Relaxed point defects in MgScAlO4 (R3m)

Each is one defect in a periodic cell, named by the atoms that it adds and removes. Nearby atoms may have rearranged, and its site needn't be the most stable one. Unless it was free, the lattice is the bulk crystal's, which may come from another functional.

Al in place of one O atom (Al10Mg9O35Sc9, charge +4, atomic moments summing to 0.4 μB), loosely relaxed in r2SCAN:
63
Lattice="-1.6203 4.6773 -8.2719 -3.2405 3.7418 8.2719 4.8608 8.4192 0" pbc="T T T"
O -1.723 4.62 -5.968
O 1.576 10.225 -5.968
Al -1.683 6.519 -5.891
O -0.057 7.499 -5.912
Al -0.057 9.337 -5.861
Al 1.535 12.114 -5.88
O -0.081 3.681 -4.038
O -1.714 6.51 -4.039
O 1.494 6.477 -3.993
O -0.107 9.401 -4.048
O 3.236 9.446 -4.012
O 1.549 12.121 -4.031
Sc -0.139 7.529 -3.162
Sc -1.699 4.633 -3.006
Sc 1.571 10.283 -2.955
Sc -0.032 13.059 -2.956
Sc -3.289 7.436 -2.797
Sc -1.661 10.268 -2.811
O 1.549 8.338 -1.936
O -1.612 8.369 -1.919
O -0.023 11.214 -1.947
O 3.153 11.248 -1.901
O 1.595 13.946 -1.902
O 0.009 5.62 -1.716
Mg 1.668 6.576 -1.132
Mg 1.574 2.789 0.043
Mg -1.661 8.39 0.043
Mg 4.746 8.354 0.017
Mg -0.045 11.202 -0.028
Mg 3.206 11.189 0.046
Mg 1.572 14.021 0.046
Al -0.162 5.521 0.156
Mg 1.539 8.602 0.159
Mg -1.503 13.873 0.159
O 3.043 7.372 0.432
O -0.05 1.834 0.52
O 1.472 4.784 0.456
O 0.016 7.305 0.457
O -3.299 7.459 0.52
O -1.628 10.287 0.577
O 1.555 10.404 0.616
O 0.065 12.986 0.616
O -0.185 5.508 2.194
O -1.644 2.922 2.277
O -3.154 5.537 2.277
O 1.539 8.416 2.305
Al -3.299 7.447 2.381
Al -0.046 7.447 2.41
O -1.639 8.366 2.361
Al -1.672 10.263 2.425
Al 1.594 10.312 2.446
Al 0.004 13.066 2.446
O -0.048 11.2 2.603
Al -1.681 4.644 2.744
O -0.015 7.368 4.223
O 1.696 10.243 4.26
O -1.663 4.654 4.456
Sc 0.029 11.244 4.995
Sc -1.651 8.278 5.108
Sc -3.307 5.595 5.475
O -0.105 9.336 6.334
O 1.496 12.09 6.31
O -1.66 6.583 6.352

Al in place of one O atom (Al10Mg9O35Sc9, charge -2, atomic moments summing to 0.6 μB), loosely relaxed in r2SCAN:
63
Lattice="-1.6203 4.6773 -8.2719 -3.2405 3.7418 8.2719 4.8608 8.4192 0" pbc="T T T"
Al -1.618 6.579 -6.116
O -0.026 7.483 -6.016
Al 0.023 9.315 -5.857
O 1.651 10.051 -5.927
Al 1.389 12.019 -5.842
Al -1.655 4.675 -4.728
O 0.388 11.442 -4.46
O 1.613 6.546 -4.067
O -0.091 9.119 -4.055
O -0.137 3.898 -3.744
O -1.553 6.349 -3.719
Sc 1.66 10.384 -3.232
Sc 0.104 13.08 -3.238
Sc -1.478 10.369 -3.059
Sc 0.048 7.473 -2.901
Sc -3.188 7.467 -2.835
Sc -1.544 4.723 -2.153
O 1.706 8.473 -2.034
O 0.04 11.245 -1.977
O -1.563 8.468 -1.925
O 3.19 11.075 -1.899
O 1.46 14.06 -1.894
O 0.249 5.75 -1.772
Mg 1.618 8.466 -0.057
Mg -1.577 14.003 -0.06
O -1.565 4.71 -0.033
Mg 4.784 8.372 -0.015
Mg -1.58 8.465 0.013
Mg -3.175 11.24 0.005
Mg 0.046 11.248 -0.041
Mg 3.234 11.213 0.034
Mg 1.607 14.033 0.04
Mg 0.089 5.662 0.142
O 0.025 1.857 0.34
O -3.243 7.51 0.354
O 1.666 4.682 0.525
O 0.025 7.518 0.525
O -1.554 10.327 0.533
O 1.64 10.323 0.527
O 0.041 13.09 0.528
O 3.164 7.437 0.583
O -1.545 3.007 2.194
O -3.032 5.577 2.201
Al -3.22 7.47 2.178
O -0.041 5.588 2.28
O -1.635 8.398 2.262
O 1.431 8.559 2.347
Al -0.023 7.522 2.414
Al -1.629 10.285 2.385
Al 1.695 10.327 2.379
O 0.042 11.246 2.419
Al 0.071 13.135 2.379
Al -1.556 4.714 2.636
O -0.242 7.52 4.216
O 1.772 10.411 4.199
O 0.18 13.163 4.2
O -1.593 4.69 4.369
Sc 0.049 11.251 5.168
Sc -3.228 5.662 5.433
Sc -1.606 8.464 5.36
O 0.091 9.399 6.234
O -1.55 6.574 6.34
O 1.597 12.146 6.321

Al in place of one Mg atom (Al26Mg24O100Sc25, charge +1), relaxed in r2SCAN:
175
Lattice="-8.1013 -4.6773 8.2719 0 9.3546 8.2719 -8.1013 4.6773 -8.2719" pbc="T T T"
O -8.1 4.678 -5.871
Al -9.705 3.751 -5.834
Al -6.496 3.751 -5.834
Al -8.1 6.53 -5.834
O -9.717 3.745 -4.005
O -6.484 3.744 -4.006
O -8.101 6.545 -4.006
Sc -12.956 1.875 -3.008
Sc -9.719 1.873 -2.967
Sc -6.483 1.873 -2.965
Sc -3.244 1.875 -3.004
Sc -11.339 4.679 -2.967
Sc -4.862 4.679 -2.966
Sc -9.721 7.482 -2.965
Sc -6.48 7.482 -2.966
Sc -8.1 10.286 -3.004
Sc -8.101 4.678 -2.948
O -11.349 2.802 -1.965
O -4.852 2.802 -1.964
O -8.101 8.43 -1.964
O -8.101 2.804 -1.949
O -9.724 5.615 -1.949
O -6.478 5.615 -1.949
Mg -12.972 0.003 0
Mg -3.23 0.003 -0.002
Mg -14.584 2.797 0.001
Mg -11.345 2.805 0.009
Mg -8.101 2.802 0.026
Mg -4.857 2.805 0.011
Mg -1.617 2.796 0.005
Mg -9.726 5.615 0.026
Mg -6.476 5.616 0.026
Mg -8.101 8.423 0.01
Mg -9.714 11.234 -0.002
Mg -6.488 11.233 0.004
O -12.968 1.867 0.528
O -9.728 1.864 0.535
O -6.474 1.863 0.534
O -3.234 1.866 0.528
O -11.352 4.676 0.535
O -8.101 4.678 0.537
O -4.85 4.676 0.535
O -9.725 7.493 0.534
O -6.477 7.494 0.535
O -8.102 10.298 0.527
O -12.996 -0.023 2.323
O -3.205 -0.022 2.325
O -14.619 2.788 2.323
O -1.582 2.787 2.32
O -9.723 11.267 2.325
O -6.478 11.268 2.32
Al -11.347 -0.943 2.394
Al -8.101 -0.94 2.393
Al -4.854 -0.942 2.394
O -9.727 -0.009 2.37
O -6.474 -0.009 2.369
Al -12.974 1.864 2.388
Al -9.726 1.866 2.394
Al -6.476 1.866 2.394
Al -3.228 1.864 2.388
O -11.354 2.799 2.372
O -8.101 2.801 2.368
O -4.848 2.799 2.37
Al -14.591 4.676 2.394
Al -11.348 4.676 2.394
Al -8.101 4.677 2.395
Al -4.854 4.677 2.394
Al -1.61 4.676 2.394
O -12.973 5.612 2.37
O -9.726 5.615 2.368
O -6.476 5.615 2.368
O -3.229 5.612 2.37
Al -12.965 7.486 2.393
Al -9.724 7.49 2.394
Al -6.478 7.49 2.394
Al -3.237 7.486 2.392
O -11.346 8.429 2.369
O -8.101 8.433 2.37
O -4.856 8.429 2.37
Al -11.344 10.299 2.393
Al -8.101 10.304 2.388
Al -4.857 10.299 2.394
O -11.361 -0.925 4.239
O -8.101 -0.937 4.244
O -4.841 -0.924 4.238
O -12.986 1.858 4.229
O -9.725 1.868 4.237
O -6.476 1.868 4.237
O -3.216 1.859 4.229
O -14.583 4.656 4.239
O -11.347 4.676 4.237
O -8.101 4.678 4.236
O -4.856 4.675 4.238
O -1.619 4.656 4.238
O -12.963 7.485 4.244
O -9.722 7.49 4.237
O -6.481 7.489 4.238
O -3.241 7.484 4.243
O -11.323 10.302 4.238
O -8.1 10.317 4.229
O -4.879 10.303 4.238
Sc -8.101 -2.777 5.271
Sc -9.726 0.008 5.273
Sc -6.475 0.009 5.272
Sc -11.344 2.806 5.262
Sc -8.101 2.809 5.266
Sc -4.859 2.806 5.265
Sc -12.958 5.605 5.273
Sc -9.72 5.613 5.266
Sc -6.483 5.612 5.267
Sc -3.245 5.605 5.272
Sc -14.558 8.406 5.271
Sc -11.332 8.421 5.272
Sc -8.101 8.422 5.265
Sc -4.87 8.42 5.272
Sc -1.644 8.406 5.259
O -9.718 -1.869 6.302
O -6.482 -1.87 6.299
O -11.34 0.941 6.301
O -8.101 0.938 6.29
O -4.862 0.94 6.301
O -12.957 3.742 6.3
O -9.725 3.741 6.289
O -6.479 3.741 6.291
O -3.245 3.743 6.301
O -11.34 6.548 6.29
O -4.862 6.548 6.29
O -14.58 6.551 6.302
O -8.102 6.551 6.291
O -1.622 6.552 6.297
O -12.962 9.355 6.299
O -9.719 9.352 6.3
O -6.483 9.351 6.301
O -3.238 9.351 6.297
Mg -11.332 0.937 8.278
Mg -8.101 0.949 8.262
Mg -4.87 0.936 8.278
Mg -12.956 3.75 8.278
Mg -9.718 3.744 8.263
Mg -6.484 3.744 8.267
Mg -3.246 3.75 8.278
Mg -11.33 6.542 8.262
Mg -8.101 6.545 8.267
Mg -4.87 6.543 8.261
Mg -9.726 9.346 8.278
Mg -6.476 9.346 8.279
O -8.1 -2.964 8.745
O -14.718 8.499 8.745
O -1.484 8.498 8.747
O -9.704 -0.008 8.801
O -6.498 -0.009 8.801
O -11.335 2.81 8.806
O -8.102 2.811 8.81
O -4.866 2.809 8.806
O -12.961 5.632 8.801
O -9.718 5.61 8.81
O -6.483 5.612 8.81
O -3.24 5.633 8.801
O -11.358 8.41 8.801
O -8.101 8.414 8.806
O -4.843 8.41 8.801
O -8.101 0.945 10.661
Al -8.1 2.814 10.675
O -9.719 3.743 10.66
O -6.482 3.743 10.655
Al -9.715 5.61 10.675
Al -6.486 5.61 10.675
O -11.333 6.544 10.661
O -8.1 6.547 10.654
O -4.867 6.544 10.662
O -8.098 2.827 12.534
O -9.703 5.606 12.534
O -6.499 5.603 12.534
O -8.102 4.677 14.708
Al -8.102 4.677 16.501

Mg in place of one Al atom (Al24Mg26O100Sc25, charge -1), loosely relaxed in r2SCAN:
175
Lattice="-8.1013 -4.6773 8.2719 0 9.3546 8.2719 -8.1013 4.6773 -8.2719" pbc="T T T"
Mg -8.102 4.677 -8.266
Al -9.717 3.745 -5.868
Al -6.487 3.744 -5.868
O -8.102 4.677 -5.909
Al -8.103 6.543 -5.868
O -9.71 3.75 -4.021
O -6.496 3.751 -4.021
O -8.102 6.533 -4.021
Sc -12.963 1.872 -2.993
Sc -9.723 1.874 -2.993
Sc -6.483 1.875 -2.993
Sc -3.242 1.872 -2.994
Sc -11.34 4.676 -2.993
Sc -4.865 4.676 -2.992
Sc -9.72 7.481 -2.993
Sc -6.485 7.483 -2.992
Sc -8.102 10.29 -2.994
Sc -8.103 4.678 -2.921
O -11.349 2.803 -1.974
O -8.103 2.779 -1.967
O -4.856 2.802 -1.974
O -9.747 5.627 -1.967
O -6.458 5.627 -1.966
O -8.103 8.427 -1.974
Mg -12.966 -0.002 0.002
Mg -3.239 -0.002 0.003
Mg -11.35 2.802 0.002
Mg -8.102 2.791 0.028
Mg -4.855 2.802 0.001
Mg -1.618 2.805 0.003
Mg -9.735 5.62 0.028
Mg -6.469 5.62 0.031
Mg -8.103 8.427 0.001
Mg -6.482 11.229 0.003
O -8.103 4.677 0.376
O -12.973 1.865 0.534
O -9.747 1.852 0.517
O -6.458 1.852 0.517
O -3.232 1.865 0.535
O -11.371 4.666 0.517
O -4.832 4.665 0.517
O -9.727 7.514 0.517
O -6.478 7.515 0.517
O -8.102 10.301 0.534
Al -11.346 -0.941 2.397
Al -8.102 -0.938 2.397
Al -4.858 -0.942 2.397
O -12.965 -0.003 2.375
O -9.73 -0.022 2.369
O -6.474 -0.022 2.369
O -3.24 -0.003 2.376
Al -9.72 1.85 2.389
Al -6.485 1.85 2.389
Al -12.961 1.872 2.398
Al -3.244 1.872 2.398
O -8.102 2.661 2.361
O -14.587 2.806 2.375
O -11.345 2.805 2.365
O -4.86 2.804 2.367
O -1.618 2.806 2.376
Al -14.59 4.677 2.397
Al -11.36 4.69 2.389
Mg -8.102 4.677 2.369
Al -4.846 4.69 2.389
Al -1.614 4.677 2.397
O -12.986 5.617 2.369
O -3.219 5.616 2.369
O -9.848 5.686 2.361
O -6.357 5.685 2.357
Al -12.965 7.485 2.397
Al -9.742 7.492 2.389
Al -6.463 7.492 2.389
Al -3.24 7.484 2.396
O -11.358 8.437 2.369
O -8.103 8.422 2.366
O -4.847 8.437 2.369
Al -11.346 10.296 2.397
Al -8.103 10.288 2.398
Al -4.858 10.296 2.397
O -9.724 11.229 2.376
O -6.481 11.228 2.376
O -11.345 -0.94 4.243
O -8.102 -0.94 4.243
O -4.861 -0.941 4.244
O -12.967 1.87 4.242
O -9.746 1.857 4.247
O -6.461 1.855 4.248
O -3.239 1.87 4.242
O -14.589 4.679 4.243
O -11.367 4.665 4.247
O -4.839 4.665 4.248
O -1.616 4.679 4.244
O -12.967 7.487 4.243
O -9.726 7.511 4.248
O -6.482 7.51 4.248
O -3.238 7.486 4.242
O -11.348 10.294 4.244
O -8.103 10.294 4.242
O -4.859 10.295 4.244
O -8.102 4.678 4.338
Sc -8.101 2.816 5.241
Sc -9.714 5.61 5.24
Sc -6.492 5.608 5.244
Sc -8.104 -2.81 5.277
Sc -9.724 0.004 5.276
Sc -6.481 0.005 5.278
Sc -11.341 2.808 5.276
Sc -4.866 2.806 5.276
Sc -12.96 5.61 5.276
Sc -3.245 5.611 5.277
Sc -14.587 8.42 5.277
Sc -11.338 8.418 5.278
Sc -8.106 8.417 5.276
Sc -4.865 8.418 5.277
Sc -1.619 8.421 5.277
O -9.719 -1.875 6.301
O -6.487 -1.876 6.3
O -11.344 0.93 6.301
O -8.103 0.93 6.296
O -4.86 0.928 6.302
O -12.969 3.745 6.301
O -9.735 3.736 6.3
O -6.469 3.735 6.302
O -3.237 3.744 6.3
O -14.585 6.554 6.301
O -11.348 6.551 6.296
O -8.102 6.563 6.302
O -4.858 6.551 6.296
O -1.619 6.554 6.301
O -12.97 9.354 6.3
O -9.729 9.36 6.302
O -6.478 9.358 6.3
O -3.236 9.354 6.301
Mg -6.486 -1.872 8.274
Mg -11.332 0.936 8.271
Mg -8.102 0.938 8.264
Mg -4.873 0.937 8.272
Mg -9.721 3.743 8.266
Mg -6.483 3.742 8.267
Mg -12.957 3.751 8.271
Mg -3.248 3.75 8.271
Mg -11.34 6.547 8.264
Mg -8.103 6.547 8.267
Mg -4.864 6.547 8.264
Mg -1.622 6.552 8.275
Mg -9.727 9.345 8.272
Mg -6.478 9.345 8.271
O -8.103 -2.808 8.807
O -9.713 -0.003 8.804
O -6.492 -0.003 8.803
O -11.34 2.808 8.804
O -8.102 2.807 8.805
O -4.865 2.808 8.805
O -12.96 5.623 8.804
O -9.722 5.612 8.805
O -6.483 5.613 8.805
O -3.244 5.623 8.803
O -14.585 8.42 8.807
O -11.351 8.412 8.803
O -8.102 8.415 8.805
O -4.855 8.412 8.804
O -1.62 8.42 8.807
O -8.102 0.939 10.646
O -9.721 3.743 10.644
O -6.484 3.743 10.645
O -11.339 6.546 10.646
O -8.102 6.545 10.645
O -4.866 6.546 10.646
Al -8.103 2.808 10.668
Al -9.721 5.612 10.668
Al -6.484 5.612 10.668
O -8.103 2.808 12.513
O -9.722 5.612 12.513
O -6.483 5.613 12.514
O -8.103 4.677 14.576
